Relaxed surfaces of HfTiN2 (P63/mmc)

Miller indices refer to the conventional cell with roughly a = 3.1 Å, c = 10.4 Å. A slab's termination, or an adsorbate's site, needn't be the most stable one. Unless it was free, the lattice is the bulk crystal's, which may come from another functional.

A (10-10) slab (8 Hf, 16 N and 8 Ti atoms), relaxed in RPBE:
32
Lattice="3.1255 0 0 0 10.4174 0 0 0 26.7292" pbc="T T F"
Ti 1.563 7.813 7.83
N 0 6.465 8.366
N 0 9.161 8.366
Hf 1.563 5.272 9.33
Hf 1.563 10.354 9.33
N 0 1.256 10.176
N 0 3.952 10.176
Ti 0 7.813 10.244
Ti 1.563 2.604 11.045
N 1.563 6.473 11.091
N 1.563 9.153 11.091
Hf 0 0.039 12.015
Hf 0 5.17 12.015
N 1.563 1.301 12.91
N 1.563 3.908 12.91
Ti 1.563 7.813 12.942
Ti 0 2.604 13.787
N 0 6.509 13.82
N 0 9.117 13.82
Hf 1.563 5.247 14.714
Hf 1.563 10.379 14.714
N 0 1.265 15.638
N 0 3.944 15.638
Ti 0 7.813 15.684
Ti 1.563 2.604 16.485
N 1.563 6.465 16.553
N 1.563 9.161 16.553
Hf 0 0.063 17.399
Hf 0 5.145 17.399
N 1.563 1.256 18.364
N 1.563 3.953 18.364
Ti 0 2.604 18.899

A (10-10) slab with H added as an adsorbate (1 H, 16 Hf, 32 N and 16 Ti atoms), relaxed in RPBE with the first 32 atoms held:
65
Lattice="6.251 0 0 0 10.4174 0 0 0 26.7292" pbc="T T F"
Ti 1.563 7.813 6.58
Ti 4.688 7.813 6.58
N 0 6.465 7.116
N 3.125 6.465 7.116
N 0 9.161 7.116
N 3.125 9.161 7.116
Hf 1.563 5.272 8.08
Hf 4.688 5.272 8.08
Hf 1.563 10.354 8.08
Hf 4.688 10.354 8.08
N 0 1.256 8.926
N 3.125 1.256 8.926
N 0 3.952 8.926
N 3.125 3.952 8.926
Ti 0 7.813 8.994
Ti 3.125 7.813 8.994
Ti 1.563 2.604 9.795
Ti 4.688 2.604 9.795
N 1.563 6.473 9.841
N 4.688 6.473 9.841
N 1.563 9.153 9.841
N 4.688 9.153 9.841
Hf 0 0.039 10.765
Hf 3.125 0.039 10.765
Hf 0 5.17 10.765
Hf 3.125 5.17 10.765
N 1.563 1.301 11.66
N 4.688 1.301 11.66
N 1.563 3.908 11.66
N 4.688 3.908 11.66
Ti 1.563 7.813 11.692
Ti 4.688 7.813 11.692
Ti 0.003 2.604 12.538
Ti 3.123 2.604 12.538
N 0.002 6.509 12.567
N 3.123 6.509 12.567
N 0.002 9.117 12.567
N 3.123 9.117 12.567
Hf 1.563 5.243 13.464
Hf 4.688 5.25 13.457
Hf 1.563 10.384 13.464
Hf 4.688 10.376 13.457
N 3.134 1.27 14.384
N 6.242 1.27 14.384
N 3.134 3.939 14.384
N 6.242 3.939 14.384
Ti 0.004 7.813 14.433
Ti 3.121 7.813 14.433
Ti 1.563 2.604 15.229
Ti 4.688 2.604 15.225
N 1.563 6.462 15.306
N 4.688 6.463 15.304
N 1.563 9.165 15.306
N 4.688 9.163 15.303
Hf 3.135 0.073 16.142
Hf 6.241 0.073 16.142
Hf 3.135 5.136 16.142
Hf 6.241 5.136 16.142
N 1.563 1.263 17.021
N 1.563 3.946 17.021
N 4.688 1.268 17.134
N 4.688 3.941 17.134
Ti 0.104 2.604 17.72
Ti 3.021 2.604 17.72
H 1.563 2.604 19.132

A (10-10) slab with H added as an adsorbate (1 H, 16 Hf, 32 N and 16 Ti atoms), relaxed in RPBE with the first 32 atoms held:
65
Lattice="6.251 0 0 0 10.4174 0 0 0 26.7292" pbc="T T F"
Ti 1.563 7.813 6.58
Ti 4.688 7.813 6.58
N 0 6.465 7.116
N 3.125 6.465 7.116
N 0 9.161 7.116
N 3.125 9.161 7.116
Hf 1.563 5.272 8.08
Hf 4.688 5.272 8.08
Hf 1.563 10.354 8.08
Hf 4.688 10.354 8.08
N 0 1.256 8.926
N 3.125 1.256 8.926
N 0 3.952 8.926
N 3.125 3.952 8.926
Ti 0 7.813 8.994
Ti 3.125 7.813 8.994
Ti 1.563 2.604 9.795
Ti 4.688 2.604 9.795
N 1.563 6.473 9.841
N 4.688 6.473 9.841
N 1.563 9.153 9.841
N 4.688 9.153 9.841
Hf 0 0.039 10.765
Hf 3.125 0.039 10.765
Hf 0 5.17 10.765
Hf 3.125 5.17 10.765
N 1.563 1.301 11.66
N 4.688 1.301 11.66
N 1.563 3.908 11.66
N 4.688 3.908 11.66
Ti 1.563 7.813 11.692
Ti 4.688 7.813 11.692
Ti 0 2.604 12.543
Ti 3.125 2.604 12.539
N 0 6.51 12.569
N 3.125 6.509 12.568
N 0 9.116 12.569
N 3.125 9.118 12.568
Hf 1.561 5.246 13.462
Hf 4.69 5.247 13.462
Hf 1.561 10.38 13.462
Hf 4.69 10.379 13.462
N 3.126 1.269 14.372
N 6.25 1.265 14.387
N 3.126 3.939 14.372
N 6.25 3.943 14.387
Ti 0.001 7.813 14.437
Ti 3.126 7.813 14.431
Ti 1.575 2.604 15.225
Ti 4.675 2.604 15.223
N 1.562 6.463 15.304
N 4.689 6.464 15.304
N 1.562 9.163 15.304
N 4.689 9.163 15.304
Hf 0 0.078 16.15
Hf 3.126 0.07 16.131
Hf 0 5.131 16.15
Hf 3.126 5.139 16.131
N 1.566 1.271 17.087
N 4.686 1.271 17.093
N 1.566 3.938 17.087
N 4.686 3.938 17.093
Ti 3.122 2.604 17.629
Ti 0.004 2.604 17.725
H 0.087 2.604 19.528
